Relaxed surfaces of Li2Co3NbO8 (R-3m)

Miller indices refer to the conventional cell with roughly a = 5.7 Å, c = 14.0 Å. A slab's termination, or an adsorbate's site, needn't be the most stable one. Unless it was free, the lattice is the bulk crystal's, which may come from another functional.

A (10-11) slab (18 Co, 12 Li, 6 Nb and 48 O atoms), relaxed in r2SCAN+rVV10:
84
Lattice="5.7283 0 0 0.0012 9.9224 0 0 0 28.8126" pbc="T T F"
Co 1.366 9.101 7.65
Li 4.227 0.803 8.128
Li 1.508 5.765 8.11
O 5.648 5.062 8.643
O 1.366 7.591 8.597
O 0.103 9.843 8.638
O 2.682 9.818 8.567
O 1.506 2.426 8.678
O 4.247 2.494 8.666
O 4.28 7.446 8.71
O 2.946 4.917 8.802
Nb 5.705 3.369 9.426
Co 1.431 0.857 9.746
Co 2.867 3.327 9.73
Co 4.271 5.765 9.738
Co 5.693 8.253 9.758
Nb 2.937 8.126 9.941
O 4.301 4.139 10.716
O 1.391 9.102 10.715
O 0.203 1.747 10.842
O 2.694 1.733 10.812
O 5.544 6.731 10.848
O 1.448 3.92 10.851
O 4.353 8.996 10.919
O 2.973 6.539 10.984
Li 4.369 0.924 11.453
Li 1.353 5.661 11.517
Co 1.433 2.484 12.03
Co 4.296 7.43 12.118
Li 4.346 4.186 12.601
Li 1.379 9.043 12.654
O 1.365 0.916 13.234
O 2.749 3.342 13.236
O 0.185 3.205 13.292
O 4.274 5.968 13.3
O 3.031 8.167 13.322
O 5.558 8.179 13.292
O 4.352 0.791 13.361
O 1.451 5.779 13.409
Nb 2.831 1.685 14.246
Co 0 1.655 14.391
Co 1.432 4.135 14.406
Co 2.863 6.614 14.422
Co 4.297 9.096 14.406
Nb 0.033 6.585 14.566
O 1.413 2.491 15.403
O 3.034 0.091 15.521
O 5.561 0.103 15.49
O 4.317 2.302 15.512
O 2.678 5.065 15.52
O 4.24 7.478 15.452
O 0.115 4.927 15.577
O 1.499 7.353 15.579
Li 4.246 4.084 16.212
Li 1.486 9.149 16.159
Co 4.296 0.839 16.694
Co 1.43 5.786 16.782
Li 1.51 2.609 17.296
Li 4.223 7.346 17.359
O 5.619 1.73 17.829
O 4.24 9.196 17.893
O 3.048 1.538 17.965
O 1.415 4.349 17.962
O 0.169 6.536 18
O 2.66 6.523 17.971
O 4.291 4.13 18.096
O 1.474 9.09 18.097
Nb 5.654 0.144 18.872
Co 2.899 0.017 19.055
Co 4.321 2.505 19.074
Co 5.725 4.942 19.083
Co 1.433 7.413 19.067
Nb 2.886 4.901 19.387
O 5.646 3.353 20.011
O 4.311 0.824 20.102
O 1.358 5.843 20.134
O 4.345 5.775 20.147
O 1.498 0.679 20.216
O 2.944 3.208 20.17
O 2.762 8.349 20.175
O 0.183 8.374 20.246
Li 1.355 2.505 20.703
Li 4.365 7.467 20.684
Co 1.499 9.091 21.163

A (01-12) slab (9 Co, 6 Li, 3 Nb and 24 O atoms), relaxed in r2SCAN+rVV10 with the first 14 atoms held:
42
Lattice="5.7289 0 0 0 5.7283 0 0 0 26.028" pbc="T T F"
O 1.329 4.252 11.441
O 4.4 4.252 11.441
Co 0 2.863 11.544
Nb 0 5.727 11.544
O 1.329 1.474 11.647
O 4.4 1.474 11.647
Li 2.864 4.287 12.551
O 0 2.688 13.445
O 0 0.144 13.527
Co 1.432 1.431 13.569
Co 4.297 1.431 13.569
O 2.864 2.717 13.612
O 2.864 0.173 13.693
Li 0 4.302 14.587
O 1.591 1.393 7.331
O 4.138 1.393 7.331
O 1.607 4.316 7.594
O 4.121 4.316 7.594
Co 2.864 5.714 7.575
Nb 2.864 2.71 7.723
Li 0 1.336 8.29
O 2.864 5.538 9.398
Co 1.425 4.285 9.512
Co 4.304 4.285 9.512
O 0 5.577 9.543
O 0 3.031 9.641
O 2.864 2.989 9.604
Li 2.864 1.396 10.596
O 1.501 1.377 15.488
O 4.228 1.377 15.488
O 1.578 4.351 15.645
O 4.151 4.351 15.645
Co 2.864 5.725 15.573
Nb 2.864 2.763 15.653
Li 0 1.348 16.696
Co 1.358 4.278 17.479
Co 4.371 4.278 17.479
O 2.864 5.523 17.499
O 2.864 2.963 17.611
O 0 3.068 17.579
O 0 5.451 17.663
Li 2.864 1.326 18.42

A (01-12) slab (15 Co, 10 Li, 5 Nb and 40 O atoms), relaxed in r2SCAN+rVV10 with the first 28 atoms held:
70
Lattice="5.7289 0 0 0 5.7283 0 0 0 34.1295" pbc="T T F"
O 0 2.688 13.445
O 0 0.144 13.527
Co 1.432 1.431 13.569
Co 4.297 1.431 13.569
O 2.864 2.717 13.612
O 2.864 0.173 13.693
Li 0 4.302 14.587
O 1.535 1.387 15.491
O 4.194 1.387 15.491
Nb 2.864 2.862 15.595
Co 2.864 5.726 15.595
O 1.535 4.337 15.698
O 4.194 4.337 15.698
Li 0 1.422 16.602
O 2.864 5.551 17.496
O 2.864 3.008 17.577
Co 1.432 4.294 17.62
Co 4.297 4.294 17.62
O 0 3.037 17.744
O 0 5.58 17.662
Li 2.864 1.437 18.638
O 1.329 4.251 19.542
O 4.4 4.251 19.542
Co 0 2.862 19.645
Nb 0 5.726 19.645
O 1.329 1.472 19.748
O 4.4 1.472 19.748
Li 2.864 4.286 20.653
O 1.592 1.392 7.338
O 4.137 1.392 7.338
O 1.608 4.315 7.602
O 4.121 4.315 7.602
Co 2.864 5.713 7.582
Nb 2.864 2.709 7.734
Li 0 1.343 8.291
O 2.864 5.541 9.406
Co 1.424 4.287 9.519
Co 4.304 4.287 9.519
O 0 5.578 9.534
O 0 3.034 9.643
O 2.864 2.992 9.616
Li 2.864 1.398 10.611
Nb 0 0 11.53
Co 0 2.862 11.544
O 1.321 4.259 11.454
O 4.408 4.259 11.454
O 1.327 1.473 11.652
O 4.402 1.473 11.652
Li 2.864 4.286 12.562
O 0 2.689 21.543
O 0 0.142 21.62
Co 1.431 1.437 21.666
Co 4.298 1.437 21.666
O 2.864 0.184 21.784
O 2.864 2.716 21.769
Li 0 4.287 22.677
O 1.502 1.38 23.588
O 4.227 1.38 23.588
Co 2.864 -0.001 23.669
Nb 2.864 2.76 23.799
O 1.579 4.351 23.752
O 4.15 4.351 23.752
Li 0 1.356 24.791
Co 1.358 4.29 25.586
Co 4.371 4.29 25.586
O 2.864 5.536 25.6
O 0 3.078 25.685
O 2.864 2.975 25.753
O 0 5.462 25.762
Li 2.864 1.327 26.544
